Relaxed structures: Tl2In3P3S3

In Tl2In3P3S3, every In atom was replaced by Al or Ga. Each began in the structure of Tl2In3P3S3, and the atoms and the lattice relaxed within its symmetry.

Tl2In3P3S3 (Pm), relaxed in HSE06 (our DFT code):
{"group": "Pm", "cell": {"a": 5.899, "b": 4.139, "c": 12.397, "beta": 90.35}, "sites": [["In", "1a", 0.0007, 0, 0.0006], ["In", "1a", 0.0205, 0, 0.3446], ["In", "1b", 0.4989, 0.5, 0.8296], ["P", "1a", 0.7507, 0, 0.8318], ["P", "1a", 0.7702, 0, 0.1738], ["P", "1b", 0.2513, 0.5, 0.9978], ["S", "1a", 0.7661, 0, 0.495], ["S", "1b", 0.2687, 0.5, 0.3396], ["S", "1b", 0.2705, 0.5, 0.6613], ["Tl", "1a", 0.9984, 0, 0.6593], ["Tl", "1b", 0.512, 0.5, 0.1666]]}

Tl2In3P3S3 (Pm), relaxed in PBEsol+D3 (GPAW):
{"group": "Pm", "cell": {"a": 5.714, "b": 4.078, "c": 12.178, "beta": 90.22}, "sites": [["In", "1a", 0.0189, 0, 0.3503], ["In", "1a", 0.9981, 0, 0.0005], ["In", "1b", 0.4969, 0.5, 0.8244], ["P", "1a", 0.7536, 0, 0.8287], ["P", "1a", 0.7733, 0, 0.1768], ["P", "1b", 0.2536, 0.5, 0.9973], ["S", "1a", 0.7374, 0, 0.4954], ["S", "1b", 0.2801, 0.5, 0.3537], ["S", "1b", 0.2862, 0.5, 0.6471], ["Tl", "1a", 0.0024, 0, 0.6539], ["Tl", "1b", 0.5075, 0.5, 0.1719]]}

Tl2In3P3S3 (Pm), relaxed in r2SCAN+SOC (our DFT code):
{"group": "Pm", "cell": {"a": 5.875, "b": 4.135, "c": 12.368, "beta": 90.32}, "sites": [["In", "1a", 0.0004, 0, 0.0009], ["In", "1a", 0.0202, 0, 0.3462], ["In", "1b", 0.4983, 0.5, 0.8279], ["P", "1a", 0.751, 0, 0.8314], ["P", "1a", 0.7708, 0, 0.1747], ["P", "1b", 0.2518, 0.5, 0.9974], ["S", "1a", 0.7589, 0, 0.4952], ["S", "1b", 0.2719, 0.5, 0.3432], ["S", "1b", 0.2749, 0.5, 0.657], ["Tl", "1a", 0.9981, 0, 0.6586], ["Tl", "1b", 0.5117, 0.5, 0.1673]]}

Tl2In3P3S3 (Pm), relaxed in optB88-vdW (CP2K):
{"group": "Pm", "cell": {"a": 5.909, "b": 4.187, "c": 12.508, "beta": 90.29}, "sites": [["In", "1a", 0.0202, 0, 0.3492], ["In", "1a", 0.999, 0, 0.0003], ["In", "1b", 0.4959, 0.5, 0.825], ["P", "1a", 0.7497, 0, 0.8307], ["P", "1a", 0.7753, 0, 0.176], ["P", "1b", 0.2511, 0.5, 0.9963], ["S", "1a", 0.7445, 0, 0.4941], ["S", "1b", 0.2775, 0.5, 0.3525], ["S", "1b", 0.2861, 0.5, 0.6493], ["Tl", "1a", 0.0006, 0, 0.6556], ["Tl", "1b", 0.5081, 0.5, 0.1711]]}

Al3Tl2P3S3 (Pm), relaxed in PBEsol (our DFT code):
{"group": "Pm", "cell": {"a": 5.599, "b": 3.917, "c": 11.733, "beta": 90.43}, "sites": [["Al", "1a", 0.0238, 0, 0.3477], ["Al", "1a", 0.9986, 0, 0.9991], ["Al", "1b", 0.4913, 0.5, 0.8294], ["P", "1a", 0.732, 0, 0.8413], ["P", "1a", 0.8, 0, 0.1749], ["P", "1b", 0.2352, 0.5, 0.9888], ["S", "1a", 0.7594, 0, 0.4843], ["S", "1b", 0.2538, 0.5, 0.3485], ["S", "1b", 0.3051, 0.5, 0.6587], ["Tl", "1a", 0.9967, 0, 0.6615], ["Tl", "1b", 0.5121, 0.5, 0.1658]]}

Al3Tl2P3S3 (Pm), relaxed in r2SCAN (our DFT code):
{"group": "Pm", "cell": {"a": 5.636, "b": 3.93, "c": 11.8, "beta": 90.54}, "sites": [["Al", "1a", 0.0249, 0, 0.3463], ["Al", "1a", 0.9998, 0, 0.9991], ["Al", "1b", 0.4913, 0.5, 0.8309], ["P", "1a", 0.7311, 0, 0.8426], ["P", "1a", 0.8016, 0, 0.1739], ["P", "1b", 0.235, 0.5, 0.9888], ["S", "1a", 0.7652, 0, 0.4829], ["S", "1b", 0.2507, 0.5, 0.3456], ["S", "1b", 0.3017, 0.5, 0.6628], ["Tl", "1a", 0.9924, 0, 0.662], ["Tl", "1b", 0.5143, 0.5, 0.165]]}

Al3Tl2P3S3 (Pm), relaxed in r2SCAN+SOC (our DFT code):
{"group": "Pm", "cell": {"a": 5.627, "b": 3.927, "c": 11.781, "beta": 90.51}, "sites": [["Al", "1a", 0.0246, 0, 0.3464], ["Al", "1a", 0.9999, 0, 0.9992], ["Al", "1b", 0.4916, 0.5, 0.8307], ["P", "1a", 0.7319, 0, 0.8422], ["P", "1a", 0.7998, 0, 0.1741], ["P", "1b", 0.2357, 0.5, 0.9891], ["S", "1a", 0.7653, 0, 0.4836], ["S", "1b", 0.251, 0.5, 0.3452], ["S", "1b", 0.3009, 0.5, 0.6625], ["Tl", "1a", 0.9928, 0, 0.6622], ["Tl", "1b", 0.5145, 0.5, 0.1648]]}

Al3Tl2P3S3 (Pm), relaxed in optB88-vdW (CP2K):
{"group": "Pm", "cell": {"a": 5.662, "b": 3.947, "c": 11.849, "beta": 90.46}, "sites": [["Al", "1a", 0.0218, 0, 0.3485], ["Al", "1a", 0.9997, 0, 0.9985], ["Al", "1b", 0.4916, 0.5, 0.8291], ["P", "1a", 0.7289, 0, 0.8438], ["P", "1a", 0.8074, 0, 0.1744], ["P", "1b", 0.2329, 0.5, 0.9862], ["S", "1a", 0.7546, 0, 0.4818], ["S", "1b", 0.2508, 0.5, 0.352], ["S", "1b", 0.3142, 0.5, 0.6581], ["Tl", "1a", 0.9951, 0, 0.6605], ["Tl", "1b", 0.5109, 0.5, 0.167]]}

Tl2Ga3P3S3 (Pm), relaxed in PBEsol (our DFT code):
{"group": "Pm", "cell": {"a": 5.596, "b": 3.905, "c": 11.721, "beta": 90.52}, "sites": [["Ga", "1a", 0.02, 0, 0.3445], ["Ga", "1a", 0.9984, 0, 0.9978], ["Ga", "1b", 0.4932, 0.5, 0.8326], ["P", "1a", 0.7337, 0, 0.8402], ["P", "1a", 0.7986, 0, 0.1724], ["P", "1b", 0.2354, 0.5, 0.99], ["S", "1a", 0.755, 0, 0.4833], ["S", "1b", 0.2612, 0.5, 0.3523], ["S", "1b", 0.3062, 0.5, 0.6587], ["Tl", "1a", 0.9975, 0, 0.6596], ["Tl", "1b", 0.5087, 0.5, 0.1684]]}

Tl2Ga3P3S3 (Pm), relaxed in r2SCAN (our DFT code):
{"group": "Pm", "cell": {"a": 5.636, "b": 3.922, "c": 11.793, "beta": 90.54}, "sites": [["Ga", "1a", 0.02, 0, 0.3434], ["Ga", "1a", 0.9992, 0, 0.9979], ["Ga", "1b", 0.4936, 0.5, 0.8339], ["P", "1a", 0.7333, 0, 0.8414], ["P", "1a", 0.7992, 0, 0.1718], ["P", "1b", 0.2351, 0.5, 0.9899], ["S", "1a", 0.7606, 0, 0.4827], ["S", "1b", 0.2576, 0.5, 0.3492], ["S", "1b", 0.3038, 0.5, 0.6623], ["Tl", "1a", 0.9953, 0, 0.6602], ["Tl", "1b", 0.5103, 0.5, 0.1673]]}

Tl2Ga3P3S3 (Pm), relaxed in PBEsol+D3 (GPAW):
{"group": "Pm", "cell": {"a": 5.538, "b": 3.892, "c": 11.66, "beta": 90.39}, "sites": [["Ga", "1a", 0.0185, 0, 0.3475], ["Ga", "1a", 0.998, 0, 0.9979], ["Ga", "1b", 0.4944, 0.5, 0.8298], ["P", "1a", 0.738, 0, 0.8372], ["P", "1a", 0.796, 0, 0.1741], ["P", "1b", 0.2389, 0.5, 0.9909], ["S", "1a", 0.7426, 0, 0.4856], ["S", "1b", 0.2647, 0.5, 0.3566], ["S", "1b", 0.3092, 0.5, 0.6528], ["Tl", "1a", 0.0009, 0, 0.6568], ["Tl", "1b", 0.5068, 0.5, 0.1707]]}

Tl2Ga3P3S3 (Pm), relaxed in r2SCAN+SOC (our DFT code):
{"group": "Pm", "cell": {"a": 5.626, "b": 3.918, "c": 11.774, "beta": 90.52}, "sites": [["Ga", "1a", 0.0198, 0, 0.3435], ["Ga", "1a", 0.9994, 0, 0.9981], ["Ga", "1b", 0.4939, 0.5, 0.8337], ["P", "1a", 0.7341, 0, 0.8409], ["P", "1a", 0.7975, 0, 0.1719], ["P", "1b", 0.2358, 0.5, 0.9903], ["S", "1a", 0.7608, 0, 0.4834], ["S", "1b", 0.258, 0.5, 0.3488], ["S", "1b", 0.3028, 0.5, 0.6619], ["Tl", "1a", 0.9955, 0, 0.6605], ["Tl", "1b", 0.5105, 0.5, 0.1671]]}

Tl2Ga3P3S3 (Pm), relaxed in optB88-vdW (CP2K):
{"group": "Pm", "cell": {"a": 5.678, "b": 3.969, "c": 11.913, "beta": 90.39}, "sites": [["Ga", "1a", 0.0158, 0, 0.3454], ["Ga", "1a", 0.9994, 0, 0.9977], ["Ga", "1b", 0.4951, 0.5, 0.8318], ["P", "1a", 0.7347, 0, 0.8408], ["P", "1a", 0.8002, 0, 0.1724], ["P", "1b", 0.2354, 0.5, 0.9889], ["S", "1a", 0.7486, 0, 0.483], ["S", "1b", 0.2587, 0.5, 0.3555], ["S", "1b", 0.3145, 0.5, 0.6567], ["Tl", "1a", 0.9996, 0, 0.6578], ["Tl", "1b", 0.5061, 0.5, 0.1699]]}

Tl2Ga3P3S3 (Pm), held on the lattice of Tl2In3P3S3, relaxed in HSE06 (our DFT code):
{"group": "Pm", "cell": {"a": 5.9, "b": 4.139, "c": 12.397, "beta": 90.35}, "sites": [["Ga", "1a", 0.0212, 0, 0.3342], ["Ga", "1a", 0.9985, 0, 0.9984], ["Ga", "1b", 0.4916, 0.5, 0.8421], ["P", "1a", 0.7308, 0, 0.8442], ["P", "1a", 0.7877, 0, 0.1681], ["P", "1b", 0.2326, 0.5, 0.9926], ["S", "1a", 0.8111, 0, 0.4848], ["S", "1b", 0.2392, 0.5, 0.325], ["S", "1b", 0.282, 0.5, 0.6835], ["Tl", "1a", 0.9988, 0, 0.6673], ["Tl", "1b", 0.5147, 0.5, 0.1598]]}

Tl2Ga3P3S3 (Pm), held on the lattice of Tl2In3P3S3, relaxed in PBEsol (our DFT code):
{"group": "Pm", "cell": {"a": 5.84, "b": 4.115, "c": 12.305, "beta": 90.33}, "sites": [["Ga", "1a", 0.0209, 0, 0.3346], ["Ga", "1a", 0.9979, 0, 0.9982], ["Ga", "1b", 0.4914, 0.5, 0.8414], ["P", "1a", 0.7291, 0, 0.8446], ["P", "1a", 0.7899, 0, 0.1683], ["P", "1b", 0.2306, 0.5, 0.9918], ["S", "1a", 0.8034, 0, 0.4841], ["S", "1b", 0.2431, 0.5, 0.3296], ["S", "1b", 0.2891, 0.5, 0.6796], ["Tl", "1a", 0.9995, 0, 0.6672], ["Tl", "1b", 0.5132, 0.5, 0.1606]]}

Tl2Ga3P3S3 (Pm), held on the lattice of Tl2In3P3S3, relaxed in r2SCAN (our DFT code):
{"group": "Pm", "cell": {"a": 5.885, "b": 4.141, "c": 12.39, "beta": 90.33}, "sites": [["Ga", "1a", 0.0212, 0, 0.3343], ["Ga", "1a", 0.9982, 0, 0.9983], ["Ga", "1b", 0.4906, 0.5, 0.8419], ["P", "1a", 0.7285, 0, 0.8455], ["P", "1a", 0.7912, 0, 0.1682], ["P", "1b", 0.2307, 0.5, 0.9917], ["S", "1a", 0.8066, 0, 0.4833], ["S", "1b", 0.2407, 0.5, 0.3279], ["S", "1b", 0.2881, 0.5, 0.6816], ["Tl", "1a", 0.9975, 0, 0.6671], ["Tl", "1b", 0.5147, 0.5, 0.1602]]}

Tl2Ga3P3S3 (Pm), held on the lattice of Tl2In3P3S3, relaxed in r2SCAN+SOC (our DFT code):
{"group": "Pm", "cell": {"a": 5.875, "b": 4.135, "c": 12.368, "beta": 90.32}, "sites": [["Ga", "1a", 0.0211, 0, 0.3346], ["Ga", "1a", 0.9984, 0, 0.9985], ["Ga", "1b", 0.491, 0.5, 0.8415], ["P", "1a", 0.7295, 0, 0.8449], ["P", "1a", 0.7895, 0, 0.1683], ["P", "1b", 0.2316, 0.5, 0.992], ["S", "1a", 0.8066, 0, 0.484], ["S", "1b", 0.2413, 0.5, 0.3276], ["S", "1b", 0.2868, 0.5, 0.6812], ["Tl", "1a", 0.9974, 0, 0.6673], ["Tl", "1b", 0.5148, 0.5, 0.16]]}

Tl2Ga3P3S3 (Pm), held on the lattice of Tl2In3P3S3, relaxed in optB88-vdW (CP2K):
{"group": "Pm", "cell": {"a": 5.909, "b": 4.187, "c": 12.508, "beta": 90.27}, "sites": [["Ga", "1a", 0.0206, 0, 0.3354], ["Ga", "1a", 0.9983, 0, 0.9982], ["Ga", "1b", 0.489, 0.5, 0.8397], ["P", "1a", 0.7276, 0, 0.8453], ["P", "1a", 0.7941, 0, 0.1689], ["P", "1b", 0.2302, 0.5, 0.9913], ["S", "1a", 0.7917, 0, 0.4815], ["S", "1b", 0.247, 0.5, 0.3362], ["S", "1b", 0.2984, 0.5, 0.6752], ["Tl", "1a", 0.9988, 0, 0.6648], ["Tl", "1b", 0.5121, 0.5, 0.1635]]}
